Relaxed surfaces of CaAl2Si2 (P-3m1)

Miller indices refer to the conventional cell with roughly a = 4.1 Å, c = 7.1 Å. A slab's termination, or an adsorbate's site, needn't be the most stable one. Unless it was free, the lattice is the bulk crystal's, which may come from another functional.

A (10-11) slab (10 Al, 5 Ca and 10 Si atoms), relaxed in r2SCAN:
25
Lattice="4.1386 0 0 2.0693 7.955 0 0 0 29.7095" pbc="T T F"
Al 2.069 1.859 7.859
Si 4.139 0.604 8.169
Ca 4.139 6.371 8.487
Si 2.069 4.148 8.559
Al 4.139 2.99 9.443
Al 4.139 0.242 10.696
Si 4.139 6.97 11.423
Ca 2.069 4.726 11.634
Si 4.139 2.504 11.898
Al 2.069 1.302 12.624
Al 4.139 6.551 13.901
Si 2.069 5.339 14.616
Ca 4.139 3.11 14.855
Si 2.069 0.882 15.093
Al 2.069 7.625 15.809
Al 2.069 4.919 17.085
Si 4.139 3.716 17.812
Ca 2.069 1.495 18.075
Si 2.069 7.206 18.287
Al 4.139 5.979 19.013
Al 4.139 3.231 20.266
Si 2.069 2.073 21.151
Ca 2.069 7.805 21.223
Si 4.139 5.617 21.54
Al 2.069 4.362 21.85

A (0001) slab (4 Al, 2 Ca and 4 Si atoms), relaxed in r2SCAN:
10
Lattice="4.1386 0 0 -2.0693 3.5842 0 0 0 27.3952" pbc="T T F"
Al 2.069 1.195 7.709
Si 0 2.389 8.073
Ca 0 0 10.146
Si 2.069 1.195 12.033
Al 0 2.389 12.779
Al 2.069 1.195 14.616
Si 0 2.389 15.363
Ca 0 0 17.249
Si 2.069 1.195 19.322
Al 0 2.389 19.686

A (10-12) slab (24 Al, 12 Ca and 24 Si atoms), relaxed in r2SCAN:
60
Lattice="8.2773 0 0 0 10.0906 0 0 0 30.1553" pbc="T T F"
Ca 0 0.327 7.676
Si 2.073 2.214 7.93
Si 6.204 2.214 7.93
Al 4.139 3.459 8.042
Al 0 3.529 8.089
Si 4.139 5.423 9.419
Si 0 5.498 9.465
Al 2.056 4.072 9.902
Al 6.221 4.072 9.902
Ca 2.109 7.551 10.128
Ca 6.168 7.551 10.128
Al 2.095 1.043 10.181
Al 6.182 1.043 10.181
Si 0 9.72 10.477
Si 4.139 9.736 10.478
Si 2.067 2.803 12.065
Si 6.21 2.803 12.065
Al 4.139 1.421 12.365
Al 0 1.452 12.365
Ca 0 4.994 12.544
Ca 4.139 4.978 12.528
Al 0 8.547 12.731
Al 4.139 8.594 12.729
Si 2.079 7.181 13.057
Si 6.198 7.181 13.057
Si 0 0.257 14.563
Si 4.139 0.28 14.603
Al 2.077 8.99 14.891
Al 6.2 8.99 14.891
Ca 2.072 2.452 15.078
Ca 6.206 2.452 15.078
Al 2.077 6.005 15.264
Al 6.2 6.005 15.264
Si 0 4.647 15.592
Si 4.139 4.624 15.553
Si 2.079 7.814 17.099
Si 6.198 7.814 17.099
Al 0 6.448 17.424
Al 4.139 6.401 17.426
Ca 0 10.001 17.612
Ca 4.139 10.017 17.627
Al 0 3.453 17.79
Al 4.139 3.483 17.791
Si 2.067 2.102 18.09
Si 6.21 2.102 18.09
Si 0 5.275 19.678
Si 4.139 5.259 19.678
Al 2.095 3.861 19.974
Al 6.182 3.861 19.974
Ca 2.109 7.444 20.027
Ca 6.168 7.444 20.027
Al 2.056 0.832 20.253
Al 6.221 0.832 20.253
Si 0 9.497 20.69
Si 4.139 9.572 20.737
Al 0 1.376 22.066
Al 4.139 1.446 22.114
Si 2.073 2.69 22.226
Si 6.204 2.69 22.226
Ca 0 4.577 22.479

A (20-21) slab (24 Al, 12 Ca and 24 Si atoms), relaxed in r2SCAN:
60
Lattice="8.2773 0 0 2.0693 14.6489 0 0 0 25.4457" pbc="T T F"
Ca 2.071 14.396 7.681
Al 4.121 10.133 7.947
Al 8.296 10.136 7.938
Si 4.15 12.515 8.138
Si 8.267 12.518 8.13
Si 2.068 8.923 8.472
Si 6.209 8.988 8.492
Al 2.066 11.525 9.242
Al 6.212 11.603 9.216
Ca 4.148 6.928 9.271
Ca 8.268 6.938 9.281
Al 2.091 2.415 9.619
Al 6.184 2.407 9.632
Si 2.071 4.792 9.838
Si 6.206 4.785 9.835
Si 4.134 1.243 10.196
Si 8.28 1.262 10.208
Al 8.279 3.854 10.929
Al 4.136 3.83 10.953
Al 2.075 9.164 11.019
Al 6.202 9.177 11.02
Ca 4.158 13.738 10.954
Ca 8.257 13.736 10.957
Si 6.201 11.633 11.743
Si 2.077 11.625 11.754
Si 4.141 8.125 11.991
Si 8.275 8.149 12.015
Al 4.138 1.429 12.73
Ca 2.077 6.011 12.722
Ca 6.2 6.007 12.724
Al 4.139 10.59 12.716
Al 8.277 10.611 12.677
Al 8.278 1.407 12.768
Si 8.279 3.869 13.431
Si 4.136 3.893 13.454
Si 2.077 0.385 13.703
Si 6.2 0.393 13.691
Al 2.075 2.842 14.426
Al 6.202 2.854 14.426
Al 4.141 8.188 14.493
Al 8.275 8.164 14.517
Ca 2.09 12.931 14.488
Ca 6.188 12.929 14.492
Si 4.143 10.775 15.25
Si 8.275 10.756 15.238
Si 2.072 7.233 15.611
Si 6.206 7.226 15.608
Al 2.093 9.611 15.813
Al 6.186 9.603 15.826
Al 2.065 0.415 16.23
Al 6.211 0.493 16.203
Ca 4.13 5.09 16.175
Ca 8.286 5.08 16.164
Si 2.068 3.03 16.954
Si 6.209 3.095 16.974
Si 2.08 14.149 17.315
Si 6.196 14.152 17.307
Al 4.157 1.885 17.499
Al 8.258 1.882 17.507
Ca 8.276 12.271 17.765

A (10-11) slab (6 Al, 3 Ca and 6 Si atoms), relaxed in RPBE:
15
Lattice="4.1847 0 0 2.0924 8.046 0 0 0 23.4066" pbc="T T F"
Al 2.092 1.885 7.871
Si 4.185 0.612 8.152
Ca 4.185 6.447 8.504
Si 2.092 4.2 8.58
Al 4.185 3.031 9.487
Al 4.185 0.242 10.702
Si 4.185 7.054 11.442
Ca 2.092 4.781 11.703
Si 4.185 2.508 11.965
Al 2.092 1.275 12.704
Al 4.185 6.531 13.92
Si 2.092 5.363 14.827
Ca 4.185 3.115 14.903
Si 2.092 0.905 15.255
Al 2.092 7.677 15.535

A (10-11) slab with Cl added as an adsorbate (12 Al, 6 Ca, 1 Cl and 12 Si atoms), relaxed in RPBE with the first 16 atoms held:
31
Lattice="2.0924 8.046 0 -8.3694 0 0 0 0 23.4066" pbc="T T F"
Al -6.277 1.885 6.621
Al -2.092 1.885 6.621
Si -4.185 0.612 6.902
Si 0 0.612 6.902
Si -6.277 4.2 7.33
Si -2.092 4.2 7.33
Ca -4.185 6.447 7.254
Ca 0 6.447 7.254
Al -4.185 3.031 8.237
Al 0 3.031 8.237
Al -4.185 0.242 9.452
Al 0 0.242 9.452
Si -4.185 7.054 10.192
Si 0 7.054 10.192
Ca -6.277 4.781 10.453
Ca -2.092 4.781 10.453
Si -4.186 2.502 10.718
Si 0 2.499 10.722
Al -6.277 1.262 11.491
Al -2.094 1.263 11.49
Al -4.138 6.57 12.682
Al -0.046 6.57 12.68
Si -6.28 5.385 13.545
Si -2.089 5.35 13.534
Ca -4.174 3.115 13.725
Ca -0.013 3.085 13.727
Si -6.22 0.845 13.99
Si -2.151 0.838 13.987
Al -6.277 7.695 14.309
Al -2.094 7.529 14.803
Cl -2.089 7.439 16.972

A (10-11) slab with Cl added as an adsorbate (12 Al, 6 Ca, 1 Cl and 12 Si atoms), relaxed in RPBE with the first 16 atoms held:
31
Lattice="2.0924 8.046 0 -8.3694 0 0 0 0 23.4066" pbc="T T F"
Al -6.277 1.885 6.621
Al -2.092 1.885 6.621
Si -4.185 0.612 6.902
Si 0 0.612 6.902
Si -6.277 4.2 7.33
Si -2.092 4.2 7.33
Ca -4.185 6.447 7.254
Ca 0 6.447 7.254
Al -4.185 3.031 8.237
Al 0 3.031 8.237
Al -4.185 0.242 9.452
Al 0 0.242 9.452
Si -4.185 7.054 10.192
Si 0 7.054 10.192
Ca -6.277 4.781 10.453
Ca -2.092 4.781 10.453
Si -4.183 2.509 10.746
Si -0.002 2.504 10.75
Al -6.273 1.282 11.472
Al -2.097 1.292 11.515
Al -4.152 6.534 12.639
Al -0.028 6.575 12.655
Si -6.288 5.419 13.403
Si -2.077 5.313 13.572
Si -6.265 0.755 13.934
Si -2.103 0.912 14.04
Ca -4.363 3.153 14.15
Ca 0.18 3.143 14.15
Al -6.299 7.638 14.333
Al -2.07 7.61 14.368
Cl -6.274 3.307 16.163

A (10-11) slab (12 Al, 6 Ca and 12 Si atoms), relaxed in RPBE with the first 16 atoms held:
30
Lattice="2.0924 8.046 0 -8.3694 0 0 0 0 23.4066" pbc="T T F"
Al -6.277 1.885 6.621
Al -2.092 1.885 6.621
Si -4.185 0.612 6.902
Si 0 0.612 6.902
Si -6.277 4.2 7.33
Si -2.092 4.2 7.33
Ca -4.185 6.447 7.254
Ca 0 6.447 7.254
Al -4.185 3.031 8.237
Al 0 3.031 8.237
Al -4.185 0.242 9.452
Al 0 0.242 9.452
Si -4.185 7.054 10.192
Si 0 7.054 10.192
Ca -6.277 4.781 10.453
Ca -2.092 4.781 10.453
Si -4.185 2.507 10.713
Si 0 2.507 10.713
Al -6.277 1.275 11.452
Al -2.093 1.274 11.452
Al -4.184 6.534 12.668
Al 0 6.534 12.668
Si -6.277 5.363 13.572
Si -2.093 5.363 13.574
Ca -4.185 3.115 13.652
Ca 0 3.115 13.652
Si -6.277 0.902 14
Si -2.092 0.901 14
Al -6.277 7.676 14.281
Al -2.093 7.677 14.281
